Relaxed structures: Ba2Au2Al6Si3

In Ba2Au2Al6Si3, one Al atom in 12 (next to 1 Al and 4 Au) was replaced by Fe, Cd or Hg. All runs used one cell of 26 atoms, in which the atoms and the lattice relaxed.

Ba2Au2Al6Si3 (I4mm), relaxed in r2SCAN:
{"group": "I4mm", "cell": {"a": 4.415, "c": 27.705}, "sites": [["Al", "4b", 0, 0.5, 0.0974], ["Al", "4b", 0, 0.5, 0.1997], ["Al", "4b", 0, 0.5, 0.3997], ["Au", "2a", 0, 0, 0.1461], ["Au", "2a", 0, 0, 0.7501], ["Ba", "2a", 0, 0, 0.0014], ["Ba", "2a", 0, 0, 0.2988], ["Si", "2a", 0, 0, 0.4491], ["Si", "2a", 0, 0, 0.545], ["Si", "2a", 0, 0, 0.8502]]}

Ba2Au2Al6Si3 (I4mm), relaxed in PBEsol:
{"group": "I4mm", "cell": {"a": 4.413, "c": 27.001}, "sites": [["Al", "4b", 0, 0.5, 0.0962], ["Al", "4b", 0, 0.5, 0.2008], ["Al", "4b", 0, 0.5, 0.3997], ["Au", "2a", 0, 0, 0.1458], ["Au", "2a", 0, 0, 0.7524], ["Ba", "2a", 0, 0, 0.0006], ["Ba", "2a", 0, 0, 0.2997], ["Si", "2a", 0, 0, 0.4504], ["Si", "2a", 0, 0, 0.5431], ["Si", "2a", 0, 0, 0.8487]]}

Ba2Au2Al6Si3 (I4mm), relaxed in HSE06:
{"group": "I4mm", "cell": {"a": 4.434, "c": 27.261}, "sites": [["Al", "4b", 0, 0.5, 0.0963], ["Al", "4b", 0, 0.5, 0.2], ["Al", "4b", 0, 0.5, 0.4006], ["Au", "2a", 0, 0, 0.1448], ["Au", "2a", 0, 0, 0.7516], ["Ba", "2a", 0, 0, 0.0012], ["Ba", "2a", 0, 0, 0.2991], ["Si", "2a", 0, 0, 0.4506], ["Si", "2a", 0, 0, 0.5428], ["Si", "2a", 0, 0, 0.8505]]}

Fe substituting for Al (next to 1 Al and 4 Au) in Ba2Au2Al6Si3 (I4mm), 1 in 12, spin-polarized, relaxed in r2SCAN:
26
Lattice="4.4189 4.4527 0 4.4188 -4.4526 0 -2.2095 -2.2264 -13.676" pbc="T T T"
Ba 2.21 -2.228 -13.642
Ba 6.628 -2.224 -13.642
Si 0.011 -0.001 -12.48
Si 4.408 0.001 -12.48
Al 2.209 -4.453 -11.037
Al 0 -2.226 -11.022
Al 4.419 -2.226 -11.023
Al 2.209 0 -10.971
Au 2.21 -2.259 -9.699
Au 6.628 -2.194 -9.699
Fe 2.209 0 -8.285
Al 2.209 -4.453 -8.226
Al 0 -2.226 -8.223
Al 4.419 -2.226 -8.223
Au 4.415 -4.453 -6.829
Au 4.422 0 -6.829
Ba 2.21 -2.222 -5.517
Ba 2.209 2.222 -5.517
Si 4.419 -4.451 -4.077
Si 4.418 -0.001 -4.077
Al 4.419 -2.226 -2.716
Al 2.209 0 -2.71
Al 6.628 0 -2.714
Al 4.419 2.226 -2.72
Si 2.206 -2.227 -1.355
Si 2.213 2.228 -1.355

Fe substituting for Al (next to 1 Al and 4 Au) in Ba2Au2Al6Si3 (I4mm), 1 in 12, spin-polarized, relaxed in PBEsol:
26
Lattice="4.3924 4.4233 0 4.3929 -4.4238 0 -2.1962 -2.2117 -13.4576" pbc="T T T"
Ba 2.198 -2.211 -13.441
Ba 2.195 2.211 -13.441
Si 0.016 -0.001 -12.305
Si 4.377 0.001 -12.305
Al 2.197 -4.424 -10.875
Al 0 -2.212 -10.869
Al 4.393 -2.212 -10.87
Al 2.196 0 -10.787
Au 2.197 -2.243 -9.533
Au 6.589 -2.181 -9.533
Al 2.197 -4.424 -8.056
Al 0 -2.212 -8.067
Al 4.393 -2.212 -8.067
Fe 2.196 0 -8.106
Au 0.017 0 -6.67
Au 4.376 0 -6.67
Ba 2.197 -2.206 -5.414
Ba 2.196 2.206 -5.414
Si 4.391 -4.423 -4.066
Si 4.395 -0.001 -4.066
Al 4.393 -2.212 -2.687
Al 2.196 0 -2.684
Al 6.589 0 -2.687
Al 4.393 2.212 -2.691
Si 2.193 -2.214 -1.323
Si 2.199 2.214 -1.323

Fe substituting for Al (next to 1 Al and 4 Au) in Ba2Au2Al6Si3 (I4mm), 1 in 12, spin-polarized, relaxed in HSE06:
26
Lattice="4.4242 4.4616 0 4.4239 -4.4614 0 -2.2121 -2.2308 -13.6165" pbc="T T T"
Ba 2.213 -2.235 -13.58
Ba 6.635 -2.226 -13.58
Si 0.011 -0.001 -12.468
Si 4.413 0.001 -12.468
Al 2.212 -4.461 -11.023
Al 0 -2.231 -10.997
Al 4.424 -2.231 -10.997
Al 2.212 0 -10.966
Au 2.212 -2.266 -9.694
Au 6.636 -2.196 -9.694
Al 2.212 -4.461 -8.208
Al 0 -2.231 -8.183
Al 4.424 -2.231 -8.183
Fe 2.212 0 -8.234
Au 4.385 -4.461 -6.74
Au 4.462 0 -6.74
Ba 2.212 -2.222 -5.474
Ba 2.212 2.222 -5.474
Si 4.423 -4.46 -4.054
Si 4.425 -0.001 -4.054
Al 4.424 -2.231 -2.685
Al 2.212 0 -2.683
Al 6.636 0 -2.686
Al 4.424 2.231 -2.691
Si 2.208 -2.231 -1.329
Si 2.216 2.232 -1.329

Cd substituting for Al (next to 1 Al and 4 Au) in Ba2Au2Al6Si3 (I4mm), 1 in 12, relaxed in r2SCAN:
26
Lattice="4.4429 4.4666 0 4.443 -4.4667 0 -2.2214 -2.2333 -13.745" pbc="T T T"
Ba 2.223 -2.234 -13.715
Ba 6.663 -2.233 -13.715
Si 0.008 -0.001 -12.566
Si 4.435 0.001 -12.566
Al 2.222 -4.467 -11.144
Al 0 -2.233 -11.095
Al 4.443 -2.233 -11.095
Al 2.221 0 -11.086
Au 2.222 -2.311 -9.817
Au 6.664 -2.156 -9.817
Al 2.222 -4.467 -8.297
Al 0 -2.233 -8.259
Al 4.443 -2.233 -8.259
Cd 2.221 0 -8.247
Au 4.297 -4.467 -6.768
Au 4.589 0 -6.768
Ba 2.222 -2.189 -5.518
Ba 2.221 2.189 -5.518
Si 4.432 -4.466 -4.085
Si 4.454 0 -4.085
Al 4.443 -2.233 -2.724
Al 2.221 0 -2.719
Al 6.664 0 -2.724
Al 4.443 2.233 -2.728
Si 2.22 -2.232 -1.365
Si 2.223 2.232 -1.365

Cd substituting for Al (next to 1 Al and 4 Au) in Ba2Au2Al6Si3 (I4mm), 1 in 12, relaxed in PBEsol:
26
Lattice="4.4224 4.4407 0 4.4224 -4.4407 0 -2.2112 -2.2203 -13.5517" pbc="T T T"
Ba 2.213 -2.22 -13.539
Ba 2.21 2.22 -13.539
Si 0.011 -0.001 -12.409
Si 4.412 0.001 -12.409
Al 2.211 -4.441 -11.008
Al 0 -2.22 -10.959
Al 4.422 -2.22 -10.959
Al 2.211 0 -10.939
Au 2.212 -2.296 -9.67
Au 6.633 -2.144 -9.67
Al 2.211 -4.441 -8.154
Al 0 -2.22 -8.119
Al 4.422 -2.22 -8.119
Cd 2.211 0 -8.112
Au 4.287 -4.441 -6.637
Au 4.558 0 -6.637
Ba 2.211 -2.178 -5.419
Ba 2.211 2.178 -5.419
Si 4.412 -4.441 -4.065
Si 4.433 0 -4.065
Al 4.422 -2.22 -2.694
Al 2.211 0 -2.689
Al 6.634 0 -2.693
Al 4.422 2.22 -2.697
Si 2.21 -2.219 -1.334
Si 2.212 2.219 -1.334

Cd substituting for Al (next to 1 Al and 4 Au) in Ba2Au2Al6Si3 (I4mm), 1 in 12, relaxed in HSE06:
26
Lattice="4.4485 4.4717 0 4.4491 -4.4723 0 -2.2243 -2.2358 -13.6598" pbc="T T T"
Ba 2.226 -2.236 -13.631
Ba 6.672 -2.236 -13.631
Si 0.008 -0.001 -12.523
Si 4.441 0.001 -12.523
Al 2.225 -4.472 -11.097
Al 0 -2.236 -11.042
Al 4.449 -2.236 -11.043
Al 2.224 0 -11.039
Au 2.225 -2.314 -9.778
Au 6.673 -2.159 -9.778
Al 2.225 -4.472 -8.244
Al 0 -2.236 -8.202
Al 4.449 -2.236 -8.202
Cd 2.224 0 -8.203
Au 4.301 -4.472 -6.699
Au 4.597 0 -6.699
Ba 2.225 -2.19 -5.474
Ba 2.224 2.19 -5.474
Si 4.438 -4.472 -4.056
Si 4.46 0 -4.056
Al 4.449 -2.236 -2.69
Al 2.224 0 -2.687
Al 6.673 0 -2.692
Al 4.449 2.236 -2.694
Si 2.223 -2.235 -1.339
Si 2.226 2.234 -1.339

Hg substituting for Al (next to 1 Al and 4 Au) in Ba2Au2Al6Si3 (I4mm), 1 in 12, relaxed in r2SCAN:
26
Lattice="4.4554 4.4698 0 4.4558 -4.4702 0 -2.2277 -2.2349 -13.7186" pbc="T T T"
Ba 2.23 -2.231 -13.691
Ba 2.226 2.231 -13.691
Si 0.01 -0.001 -12.544
Si 4.446 0.001 -12.544
Al 2.228 -4.47 -11.142
Al 0 -2.235 -11.08
Al 4.456 -2.235 -11.079
Al 2.228 0 -11.034
Au 2.228 -2.333 -9.816
Au 6.683 -2.138 -9.816
Al 2.228 -4.47 -8.287
Al 0 -2.235 -8.248
Al 4.456 -2.235 -8.248
Hg 2.228 0 -8.194
Au 4.271 -4.471 -6.737
Au 4.641 0.001 -6.737
Ba 2.228 -2.172 -5.519
Ba 2.227 2.172 -5.519
Si 4.44 -4.47 -4.075
Si 4.471 -0.001 -4.075
Al 4.456 -2.235 -2.717
Al 2.228 0 -2.713
Al 6.683 0 -2.719
Al 4.456 2.235 -2.721
Si 2.227 -2.232 -1.362
Si 2.229 2.231 -1.362

Hg substituting for Al (next to 1 Al and 4 Au) in Ba2Au2Al6Si3 (I4mm), 1 in 12, relaxed in PBEsol:
26
Lattice="4.4304 4.4428 0 4.4307 -4.4431 0 -2.2152 -2.2214 -13.5454" pbc="T T T"
Ba 2.217 -2.218 -13.534
Ba 2.214 2.218 -13.534
Si 0.014 -0.001 -12.403
Si 4.416 0.001 -12.403
Al 2.215 -4.443 -11.022
Al 0 -2.221 -10.96
Al 4.431 -2.222 -10.96
Al 2.215 0 -10.906
Au 2.216 -2.318 -9.682
Au 6.646 -2.126 -9.682
Al 2.215 -4.443 -8.158
Al 0 -2.221 -8.12
Al 4.431 -2.222 -8.12
Hg 2.215 0 -8.08
Au 4.261 -4.444 -6.62
Au 4.6 0 -6.62
Ba 2.216 -2.162 -5.427
Ba 2.215 2.162 -5.427
Si 4.415 -4.443 -4.058
Si 4.446 0 -4.058
Al 4.431 -2.222 -2.69
Al 2.215 0 -2.687
Al 6.646 0 -2.691
Al 4.43 2.221 -2.694
Si 2.214 -2.218 -1.333
Si 2.216 2.218 -1.333

Hg substituting for Al (next to 1 Al and 4 Au) in Ba2Au2Al6Si3 (I4mm), 1 in 12, relaxed in HSE06:
26
Lattice="4.4577 4.4729 0 4.4583 -4.4735 0 -2.2289 -2.2364 -13.6443" pbc="T T T"
Ba 2.231 -2.233 -13.615
Ba 2.227 2.233 -13.615
Si 0.01 -0.001 -12.507
Si 4.448 0.001 -12.507
Al 2.229 -4.473 -11.099
Al 0 -2.237 -11.035
Al 4.458 -2.237 -11.035
Al 2.229 0 -10.995
Au 2.23 -2.332 -9.78
Au 6.687 -2.142 -9.78
Al 2.229 -4.473 -8.24
Al 0 -2.237 -8.197
Al 4.458 -2.237 -8.197
Hg 2.229 0 -8.164
Au 4.279 -4.474 -6.679
Au 4.637 0 -6.679
Ba 2.229 -2.173 -5.482
Ba 2.229 2.172 -5.482
Si 4.442 -4.473 -4.05
Si 4.474 0 -4.05
Al 4.458 -2.237 -2.687
Al 2.229 0 -2.684
Al 6.687 0 -2.69
Al 4.458 2.236 -2.691
Si 2.228 -2.234 -1.337
Si 2.23 2.233 -1.337
